Relaxed structures: R-3m YOF(01-12) on I41/amd TiO2(101)

3 cells of YOF(01-12) on 4 of TiO2(101), with [2-1-10] along [010]; the film is strained by +2.7% and +0.0% in the plane and −1.1% along its normal. The learned potential PET-MAD placed the film on the substrate, for up to three pairs of terminations. DFT then relaxed up to 6 Å on each side of the interface, with the rest of the substrate held and the rest of the film rigid, and the same atoms of each slab alone.

The interface (36 F, 132 O, 48 Ti and 36 Y atoms), relaxed in r2SCAN+rVV10:
252
Lattice="3.7853 0 0 0 20.4832 0 0 0 51.84" pbc="T T F"
O 3.781 0.949 6.729
O 1.888 6.07 6.729
O 3.781 11.191 6.729
O 1.888 16.312 6.729
O 1.89 3.062 7.362
O 3.783 8.183 7.362
O 1.89 13.304 7.362
O 3.783 18.425 7.362
Ti 3.782 2.561 7.584
Ti 1.889 7.681 7.584
Ti 3.782 12.802 7.584
Ti 1.889 17.923 7.584
O 3.782 4.516 8.133
O 1.89 9.637 8.133
O 3.782 14.757 8.133
O 1.89 19.878 8.133
Ti 1.884 4.893 8.151
Ti 3.777 10.013 8.151
Ti 1.884 15.134 8.151
Ti 3.777 20.255 8.151
O 3.784 1.625 9.093
O 1.891 6.746 9.093
O 3.784 11.867 9.093
O 1.891 16.988 9.093
O 1.891 4.502 10.19
O 3.784 9.622 10.19
O 1.891 14.743 10.19
O 3.784 19.864 10.19
Ti 0.004 1.138 10.987
Ti 1.897 6.258 10.987
Ti 0.004 11.379 10.987
Ti 1.897 16.5 10.987
O 1.893 1.54 11.114
O 0 6.661 11.114
O 1.893 11.782 11.114
O 0 16.902 11.114
O 0 3.019 11.669
O 1.893 8.14 11.669
O 0 13.26 11.669
O 1.893 18.381 11.669
Ti 1.893 3.386 11.815
Ti 0 8.506 11.815
Ti 1.893 13.627 11.815
Ti 0 18.748 11.815
O 0 0.109 12.548
O 1.893 5.229 12.548
O 0 10.35 12.548
O 1.893 15.471 12.548
O 1.893 3.053 13.719
O 0 8.174 13.719
O 1.893 13.295 13.719
O 0 18.415 13.719
Ti 1.893 4.897 14.453
Ti 0 10.018 14.453
Ti 1.893 15.138 14.453
Ti 0 20.259 14.453
O 1.893 0.143 14.599
O 0 5.264 14.599
O 1.893 10.385 14.599
O 0 15.505 14.599
O 0 1.62 15.186
O 1.893 6.74 15.186
O 0 11.861 15.186
O 1.893 16.982 15.186
Ti 1.893 1.986 15.332
Ti 0 7.107 15.332
Ti 1.893 12.228 15.332
Ti 0 17.349 15.332
O 1.893 3.83 16.066
O 0 8.951 16.066
O 1.893 14.072 16.066
O 0 19.193 16.066
O 1.893 1.654 17.237
O 0 6.775 17.237
O 1.893 11.896 17.237
O 0 17.016 17.237
Ti 1.893 3.498 17.97
Ti 0 8.619 17.97
Ti 1.893 13.739 17.97
Ti 0 18.86 17.97
O 0 3.865 18.116
O 1.893 8.985 18.116
O 0 14.106 18.116
O 1.893 19.227 18.116
O 0 0.221 18.703
O 1.893 5.341 18.703
O 0 10.462 18.703
O 1.893 15.583 18.703
Ti 1.893 0.588 18.849
Ti 0 5.708 18.849
Ti 1.893 10.829 18.849
Ti 0 15.95 18.849
O 1.893 2.431 19.583
O 0 7.552 19.583
O 1.893 12.673 19.583
O 0 17.794 19.583
O 1.893 0.255 20.754
O 0 5.376 20.754
O 1.893 10.497 20.754
O 0 15.617 20.754
Ti 1.893 2.099 21.487
Ti 0 7.219 21.487
Ti 1.893 12.34 21.487
Ti 0 17.461 21.487
O 3.776 2.475 21.624
O 1.923 7.583 21.612
O 0.022 12.717 21.634
O 1.852 17.828 21.643
O 1.89 3.947 22.204
O 0.045 9.058 22.196
O 1.91 14.175 22.24
O 3.73 19.296 22.239
Ti 0 4.326 22.32
Ti 1.926 9.437 22.303
Ti 0.011 14.565 22.399
Ti 1.836 19.676 22.389
O 2.009 11.245 23.046
O 1.819 1.021 23.06
O 0.043 6.149 23.104
O 3.706 16.391 23.15
O 3.78 3.962 24.219
O 2.062 9.078 24.227
O 0.068 14.217 24.295
O 1.694 19.347 24.336
Ti 1.721 0.751 24.983
O 3.62 1.13 25.014
Ti 2.176 10.971 24.964
O 0.244 11.318 24.992
Ti 0.022 5.814 25.061
Ti 3.748 15.996 25.082
O 1.996 6.262 25.154
O 1.719 16.521 25.245
O 1.713 2.556 25.847
Ti 3.62 2.982 25.758
O 0.196 7.686 25.835
Ti 2.073 8.188 25.806
O 2.17 12.731 25.814
Ti 0.28 13.092 25.945
Ti 1.567 18.426 26.045
O 3.5 17.89 26.054
O 3.523 4.641 26.54
O 2.144 9.957 26.566
O 1.721 20.31 26.603
O 0.262 14.798 26.655
F 2.472 7.79 27.749
F 3.419 2.083 27.775
O 0.488 12.276 27.762
O 1.282 18.355 27.994
F 2.596 15.632 28.464
O 0.985 5.141 28.639
Y 2.477 11.178 28.638
Y 1.169 0.454 28.676
Y 2.866 4.24 28.939
Y 0.654 14.297 28.869
Y 3.125 17.796 28.934
Y 0.819 7.2 29.077
F 0.662 9.706 29.164
O 3.067 20.064 29.476
F 1.317 2.539 29.603
O 2.527 13.201 29.602
F 0.835 16.392 29.839
O 2.757 6.495 29.919
O 2.667 10.807 30.979
F 1.023 0.639 31.181
O 2.92 3.981 31.196
F 0.752 14.312 31.242
O 2.816 17.763 31.155
F 0.881 7.706 31.308
Y 2.673 12.971 31.837
Y 2.874 19.873 31.884
Y 1.009 3.093 31.97
Y 2.846 6.173 32.008
Y 0.806 9.951 31.961
Y 0.924 16.818 32.035
F 2.741 15.41 32.647
F 2.872 1.682 32.663
F 2.768 8.603 32.706
O 0.808 12.068 32.708
O 0.965 5.271 32.76
O 0.945 18.954 32.758
O 0.906 2.936 34.231
O 0.906 9.763 34.231
O 0.906 16.591 34.231
F 2.799 6.478 34.301
F 2.799 13.306 34.301
F 2.799 20.134 34.301
Y 0.905 5.098 34.985
Y 0.905 11.926 34.985
Y 0.905 18.753 34.985
Y 2.799 2.029 35.055
Y 2.799 8.856 35.055
Y 2.799 15.684 35.055
F 0.906 0.648 35.736
F 0.906 7.476 35.736
F 0.906 14.304 35.736
O 2.798 4.192 35.808
O 2.798 11.019 35.808
O 2.798 17.847 35.808
O 2.799 1.828 37.295
O 2.799 8.656 37.295
O 2.799 15.483 37.295
F 0.906 5.37 37.365
F 0.906 12.198 37.365
F 0.906 19.026 37.365
Y 2.798 3.99 38.049
Y 2.798 10.818 38.049
Y 2.798 17.646 38.049
Y 0.906 0.921 38.119
Y 0.906 7.749 38.119
Y 0.906 14.577 38.119
F 2.799 6.369 38.799
F 2.799 13.196 38.799
F 2.799 20.024 38.799
O 0.905 3.084 38.872
O 0.905 9.912 38.872
O 0.905 16.739 38.872
O 0.907 0.737 40.36
F 2.798 4.29 40.429
O 0.907 7.565 40.36
F 2.798 11.117 40.429
O 0.907 14.393 40.36
F 2.798 17.945 40.429
Y 0.906 2.902 41.133
Y 0.906 9.729 41.133
Y 0.906 16.557 41.133
Y 2.799 6.651 41.168
Y 2.799 13.479 41.168
Y 2.799 20.307 41.168
F 0.91 5.271 41.873
F 0.91 12.099 41.873
F 0.91 18.927 41.873
O 2.799 1.999 41.96
O 2.799 8.827 41.96
O 2.799 15.655 41.96
O 2.801 6.441 43.368
O 2.801 13.269 43.368
O 2.801 20.096 43.368
F 0.908 3.24 43.519
F 0.908 10.067 43.519
F 0.908 16.895 43.519
Y 2.799 1.749 44.191
Y 0.905 5.578 44.208
Y 2.799 8.577 44.191
Y 0.905 12.406 44.208
Y 2.799 15.405 44.191
Y 0.905 19.234 44.208
O 0.907 0.842 44.934
O 0.907 7.67 44.934
O 0.907 14.497 44.934
F 2.805 4.342 45.096
F 2.805 11.17 45.096
F 2.805 17.997 45.096

The strained slab of R-3m YOF(01-12) alone (36 F, 36 O and 36 Y atoms), relaxed in r2SCAN+rVV10:
108
Lattice="3.7853 0 0 0 20.4832 0 0 0 30.24" pbc="T T F"
F 2.805 1.675 6.604
F 2.804 8.498 6.603
F 2.805 15.325 6.602
O 0.911 5.177 6.758
O 0.912 12.005 6.757
O 0.911 18.834 6.758
Y 0.911 0.444 7.479
Y 2.803 4.27 7.496
Y 0.911 7.269 7.479
Y 2.805 11.099 7.496
Y 0.912 14.097 7.478
Y 2.803 17.928 7.496
F 0.912 2.783 8.155
F 0.911 9.611 8.153
F 0.912 16.44 8.152
O 2.803 6.404 8.318
O 2.805 13.231 8.317
O 2.804 20.061 8.317
O 2.804 4.014 9.725
O 2.804 10.842 9.725
O 2.804 17.67 9.724
F 0.911 0.756 9.807
F 0.911 7.584 9.806
F 0.912 14.412 9.805
Y 0.911 3.111 10.549
Y 2.803 6.189 10.513
Y 0.912 9.939 10.548
Y 2.804 13.017 10.513
Y 0.911 16.767 10.548
Y 2.804 19.845 10.514
F 2.804 1.718 11.252
O 0.911 5.278 11.316
F 2.804 8.546 11.252
O 0.911 12.106 11.316
F 2.804 15.374 11.252
O 0.911 18.934 11.316
O 0.911 2.932 12.804
O 0.911 9.76 12.804
O 0.911 16.588 12.804
F 2.803 6.475 12.874
F 2.803 13.302 12.874
F 2.803 20.13 12.874
Y 2.804 2.025 13.628
Y 0.91 5.095 13.558
Y 2.804 8.853 13.628
Y 0.91 11.922 13.558
Y 2.804 15.681 13.628
Y 0.91 18.75 13.558
F 0.911 0.645 14.309
F 0.911 7.473 14.309
F 0.911 14.301 14.309
O 2.803 4.188 14.381
O 2.803 11.016 14.381
O 2.803 17.844 14.381
O 2.804 1.825 15.868
F 0.911 5.367 15.938
O 2.804 8.652 15.868
F 0.911 12.195 15.938
O 2.804 15.48 15.868
F 0.911 19.023 15.938
Y 2.803 3.987 16.622
Y 2.803 10.815 16.622
Y 2.803 17.643 16.622
Y 0.911 0.918 16.692
Y 0.911 7.745 16.692
Y 0.911 14.573 16.692
O 0.91 3.081 17.445
F 2.803 6.365 17.372
O 0.91 9.909 17.445
F 2.803 13.193 17.372
O 0.91 16.736 17.445
F 2.803 20.021 17.372
O 0.912 0.734 18.933
O 0.912 7.561 18.933
O 0.912 14.389 18.933
F 2.802 4.286 19.002
F 2.802 11.114 19.002
F 2.802 17.942 19.002
Y 0.911 2.899 19.706
Y 2.804 6.648 19.741
Y 0.911 9.726 19.706
Y 2.804 13.476 19.741
Y 0.911 16.554 19.706
Y 2.804 20.303 19.741
F 0.914 5.268 20.446
F 0.914 12.096 20.446
F 0.914 18.924 20.446
O 2.803 1.996 20.533
O 2.803 8.823 20.533
O 2.803 15.651 20.533
O 2.806 6.438 21.941
O 2.806 13.266 21.941
O 2.806 20.093 21.941
F 0.913 3.236 22.092
F 0.913 10.064 22.092
F 0.913 16.892 22.092
Y 2.804 1.746 22.764
Y 0.91 5.575 22.781
Y 2.804 8.573 22.764
Y 0.91 12.403 22.781
Y 2.804 15.401 22.764
Y 0.91 19.23 22.781
O 0.911 0.839 23.507
O 0.911 7.666 23.507
O 0.911 14.494 23.507
F 2.81 4.339 23.668
F 2.81 11.166 23.668
F 2.81 17.994 23.668
